Relaxed point defects in PbMoO4 (I41/a)

Each is one defect in a periodic cell, named by the atoms that it adds and removes. Nearby atoms may have rearranged, and its site needn't be the most stable one. Unless it was free, the lattice is the bulk crystal's, which may come from another functional.

La in place of one Pb atom (LaMo28O112Pb27, charge +1), relaxed in r2SCAN:
168
Lattice="0 -5.4549 -12.0659 -2.7274 13.6372 -6.0329 13.6372 -2.7274 6.0329" pbc="T T T"
Mo -0.024 6.831 -16.588
O -0.762 5.558 -15.605
O 1.976 5.547 -14.554
O -2.008 8.143 -14.619
Pb 0.004 4.092 -13.576
Mo 2.729 6.82 -13.574
O 4 0.612 -12.594
O 1.453 2.12 -12.598
O -1.457 6.103 -12.637
O 4.004 6.067 -12.593
O 1.457 7.577 -12.59
O 3.984 -2.123 -11.551
O 1.465 -0.61 -11.553
O 9.443 3.337 -11.556
O 6.923 4.852 -11.552
O -1.457 8.794 -11.555
O 4.002 3.338 -11.541
O 1.455 4.846 -11.539
La -0.001 -4.091 -10.559
Mo 2.714 -1.382 -10.568
Pb -0.001 1.386 -10.565
Pb 5.455 1.363 -10.564
Mo 2.729 4.09 -10.559
Mo 8.194 4.11 -10.571
Pb -0.002 6.815 -10.552
Pb 5.435 6.821 -10.554
O 3.477 -5.56 -9.568
O 1.92 -2.699 -9.643
O 7.424 -2.64 -9.577
O 3.468 -0.125 -9.575
O 8.932 -0.09 -9.581
O 1.975 2.815 -9.58
O 7.441 2.854 -9.576
O 3.485 5.364 -9.578
O 8.989 5.426 -9.644
O 1.971 8.276 -9.576
O -1.977 10.822 -9.59
O 6.209 -5.542 -8.521
O 4.684 -2.638 -8.527
O 10.156 -2.637 -8.525
O 0.76 -0.117 -8.544
O 6.205 -0.091 -8.524
O 11.662 -0.094 -8.522
O -0.754 2.815 -8.526
O 4.702 2.815 -8.523
O 10.149 2.848 -8.544
O 0.753 5.362 -8.524
O 6.224 5.365 -8.526
O -0.757 8.284 -8.523
O 4.701 8.275 -8.522
O 0.749 10.825 -8.526
Mo 0.002 -1.392 -7.58
Mo 10.905 4.12 -7.578
Mo 10.939 -6.818 -7.505
Pb 2.763 -4.091 -7.504
Pb 8.184 -4.088 -7.546
Mo 5.449 -1.364 -7.547
Mo 10.908 -1.368 -7.541
Pb 2.727 1.366 -7.538
Pb 8.177 1.359 -7.538
Mo -0.001 4.088 -7.543
Mo 5.459 4.09 -7.547
Pb 2.724 6.82 -7.54
Pb 8.14 6.814 -7.503
Mo 5.453 9.548 -7.54
Mo -0.004 9.556 -7.541
O 1.274 -2.124 -6.589
O 6.722 -2.121 -6.568
O 12.183 -2.131 -6.56
O 4.18 -0.612 -6.56
O 9.634 -0.614 -6.562
O 1.272 3.333 -6.56
O 6.727 3.336 -6.562
O -1.276 4.841 -6.563
O 4.186 4.844 -6.566
O 9.634 4.852 -6.586
O 1.268 8.8 -6.562
O 6.725 8.789 -6.556
O -1.279 10.32 -6.56
O 4.179 10.306 -6.562
O 12.232 -7.546 -6.496
O 9.667 -6.059 -6.54
O 6.729 -4.841 -5.501
O 9.674 -3.353 -5.512
O 4.177 -3.333 -5.506
O 1.269 0.603 -5.508
O 6.725 0.606 -5.503
O 12.184 0.616 -5.516
O 4.175 2.115 -5.504
O 9.638 2.122 -5.517
O 1.272 6.065 -5.509
O 6.727 6.063 -5.508
O -1.273 7.578 -5.512
O 4.18 7.575 -5.502
O 9.632 7.569 -5.52
O 1.233 11.534 -5.516
O 12.246 -4.902 -5.447
O -1.341 13.084 -5.445
Mo 5.454 -4.089 -4.522
Mo 10.931 -4.106 -4.519
Pb 2.733 -1.356 -4.526
Pb 8.183 -1.366 -4.525
Mo 0 1.359 -4.524
Mo 5.449 1.361 -4.525
Mo 10.907 1.365 -4.533
Pb 2.728 4.092 -4.531
Pb 8.179 4.08 -4.52
Mo 0 6.822 -4.53
Mo 5.453 6.82 -4.524
Mo 10.907 6.817 -4.538
Pb 8.18 9.548 -4.528
Pb 2.726 9.55 -4.526
O 10.155 0.09 -3.551
O 11.662 2.638 -3.554
O 10.155 5.545 -3.558
O 10.158 -5.354 -3.534
O 6.207 -2.817 -3.54
O 11.672 -2.835 -3.538
O 4.691 0.093 -3.539
O 0.749 2.635 -3.541
O 6.197 2.637 -3.543
O -0.757 5.547 -3.547
O 4.696 5.55 -3.543
O 0.752 8.095 -3.549
O 6.211 8.092 -3.544
O 4.711 10.998 -3.537
O 12.916 -5.412 -2.558
O 8.936 -2.817 -2.488
O 1.964 0.091 -2.468
O 7.425 0.086 -2.492
O 3.439 2.636 -2.451
O 8.931 2.634 -2.492
O 1.969 5.549 -2.493
O 7.425 5.54 -2.491
O 3.482 8.095 -2.492
O 8.938 8.087 -2.499
O 7.469 11 -2.449
Pb 5.457 -1.364 -1.511
Pb 10.905 -1.358 -1.509
Mo 2.694 1.363 -1.475
Mo 8.177 1.361 -1.51
Pb -0.001 4.13 -1.547
Pb 5.455 4.093 -1.512
Pb 10.91 4.086 -1.513
Mo 2.728 6.82 -1.511
Mo 8.181 6.815 -1.513
Pb 5.451 9.543 -1.511
Pb 10.906 9.507 -1.547
O 12.364 -3.377 -0.572
O 3.966 0.604 -0.509
O 9.453 0.607 -0.53
O 1.399 2.088 -0.467
O 6.904 2.114 -0.529
O 9.454 6.063 -0.532
O 6.909 7.569 -0.53
O 9.46 -2.12 0.533
O 6.909 -0.61 0.534
O 12.36 -0.624 0.527
O 9.453 3.334 0.526
O 6.905 4.841 0.525
Mo 8.186 -1.365 1.512
Pb 5.471 1.361 1.511
Pb 10.902 1.362 1.499
Mo 8.179 4.089 1.506
Pb 10.905 6.798 1.501
O 12.885 -2.644 2.49
O 8.942 -0.095 2.496
O 11.672 -0.095 3.568
